Relaxed structures: Fm-3m Au(100) on F-43m ScPtSb(100)

5 cells of Au(100) on 2 of ScPtSb(100), with [031] along [001]; the film is strained by −2.5% and −2.5% in the plane and +3.9% along its normal. The learned potential PET-MAD placed the film on the substrate, for up to three pairs of terminations. DFT then relaxed up to 6 Å on each side of the interface, with the rest of the substrate held and the rest of the film rigid, and the same atoms of each slab alone.

The interface (30 Au, 14 Pt, 14 Sb and 14 Sc atoms), relaxed in r2SCAN+rVV10:
72
Lattice="4.482 4.482 0 -4.482 4.482 0 0 0 48" pbc="T T F"
Pt -2.237 4.48 7.145
Sb 2.245 2.415 8.138
Sb 2.243 6.547 8.142
Sc 0.034 4.483 8.325
Sc 4.453 4.484 8.323
Pt 0.003 2.242 9.844
Pt 0.002 6.724 9.845
Sc -2.237 2.239 11.404
Sc 2.244 2.247 11.404
Sb -4.476 4.483 11.426
Sb -0.001 4.483 11.426
Pt -2.241 4.482 12.991
Pt 2.241 4.482 12.991
Sc 0 0 14.576
Sb -2.241 2.241 14.576
Sb 2.241 2.241 14.576
Sc 0 4.482 14.576
Pt 0 2.241 16.16
Pt 0 6.723 16.16
Sb 0 0 17.745
Sc -2.241 2.241 17.745
Sc 2.241 2.241 17.745
Sb 0 4.482 17.745
Pt -2.241 4.482 19.33
Pt 2.241 4.482 19.33
Sc 0 0 20.914
Sb -2.241 2.241 20.914
Sb 2.241 2.241 20.914
Sc 0 4.482 20.914
Pt 0 2.241 22.499
Pt 0 6.723 22.499
Sb -0.003 0.003 24.087
Sc -2.244 2.244 24.077
Sb 0 4.479 24.086
Sc -2.24 6.72 24.077
Pt 2.239 4.481 25.643
Pt -2.243 4.482 25.656
Sb 2.256 2.256 27.223
Sb 2.215 6.707 27.222
Sc -0.01 4.531 27.304
Sc 0.004 8.914 27.304
Pt -0.006 2.241 28.556
Au -0.011 6.723 29.068
Au 1.976 3.099 30.217
Au -0.862 4.282 30.178
Au -3.642 4.68 30.18
Au 2.486 5.865 30.211
Au -0.011 2.24 32.213
Au -2.695 3.131 32.303
Au 3.587 4.022 32.278
Au 0.874 4.94 32.275
Au -1.81 5.829 32.304
Au 1.777 3.132 34.395
Au -0.896 4.032 34.406
Au -3.61 4.928 34.406
Au 2.68 5.828 34.395
Au -0.012 6.721 34.4
Au -0.013 2.238 36.523
Au -2.703 3.134 36.523
Au 3.572 4.031 36.523
Au 0.883 4.927 36.523
Au -1.806 5.824 36.523
Au 1.776 3.128 38.673
Au -0.913 4.025 38.673
Au -3.602 4.921 38.673
Au 2.673 5.817 38.673
Au -0.016 6.714 38.673
Au -0.014 2.232 40.815
Au -2.704 3.128 40.815
Au 3.571 4.025 40.815
Au 0.882 4.921 40.815
Au -1.807 5.818 40.815

The slab of F-43m ScPtSb(100) alone (14 Pt, 14 Sb and 14 Sc atoms), relaxed in r2SCAN+rVV10:
42
Lattice="4.482 4.482 0 -4.482 4.482 0 0 0 34.56" pbc="T T F"
Pt -2.237 4.48 6.676
Sb 2.245 2.415 7.669
Sb 2.243 6.547 7.673
Sc 0.034 4.483 7.856
Sc 4.453 4.484 7.855
Pt 0.003 2.242 9.375
Pt 0.002 6.724 9.376
Sc -2.237 2.239 10.935
Sc 2.244 2.247 10.935
Sb -4.476 4.483 10.957
Sb -0.001 4.483 10.957
Pt -2.241 4.482 12.522
Pt 2.241 4.482 12.522
Sc 0 0 14.107
Sb -2.241 2.241 14.107
Sb 2.241 2.241 14.107
Sc 0 4.482 14.107
Pt 0 2.241 15.692
Pt 0 6.723 15.692
Sb 0 0 17.276
Sc -2.241 2.241 17.276
Sc 2.241 2.241 17.276
Sb 0 4.482 17.276
Pt -2.241 4.482 18.861
Pt 2.241 4.482 18.861
Sc 0 0 20.445
Sb -2.241 2.241 20.445
Sb 2.241 2.241 20.445
Sc 0 4.482 20.445
Pt 0 2.241 22.03
Pt 0 6.723 22.03
Sb 0 0 23.593
Sc -2.236 2.241 23.632
Sc 2.236 2.241 23.632
Sb -0.001 4.482 23.593
Pt -2.242 4.482 25.149
Pt 2.24 4.482 25.149
Sc -0.001 4.529 26.7
Sc -0.001 8.917 26.7
Sb -2.078 6.723 26.875
Sb 2.075 6.723 26.874
Pt -0.002 2.241 27.874

The strained slab of Fm-3m Au(100) alone (30 Au atoms), relaxed in r2SCAN+rVV10:
30
Lattice="4.482 4.482 0 -4.482 4.482 0 0 0 24" pbc="T T F"
Au 1.78 3.132 6.732
Au -0.909 4.028 6.732
Au -3.598 4.925 6.732
Au 2.677 5.821 6.732
Au -0.012 6.717 6.732
Au -0.014 2.236 8.833
Au -2.703 3.132 8.833
Au 3.572 4.029 8.832
Au 0.883 4.925 8.832
Au -1.806 5.821 8.832
Au 1.777 3.134 10.951
Au -0.912 4.03 10.951
Au -3.601 4.926 10.951
Au 2.674 5.823 10.951
Au -0.015 6.719 10.951
Au -0.017 2.237 13.064
Au -2.706 3.134 13.064
Au 3.569 4.03 13.064
Au 0.88 4.927 13.064
Au -1.81 5.823 13.064
Au 1.773 3.128 15.214
Au -0.916 4.024 15.214
Au -3.605 4.921 15.214
Au 2.669 5.817 15.214
Au -0.02 6.713 15.214
Au -0.018 2.232 17.356
Au -2.707 3.128 17.356
Au 3.568 4.024 17.356
Au 0.878 4.921 17.356
Au -1.811 5.817 17.356
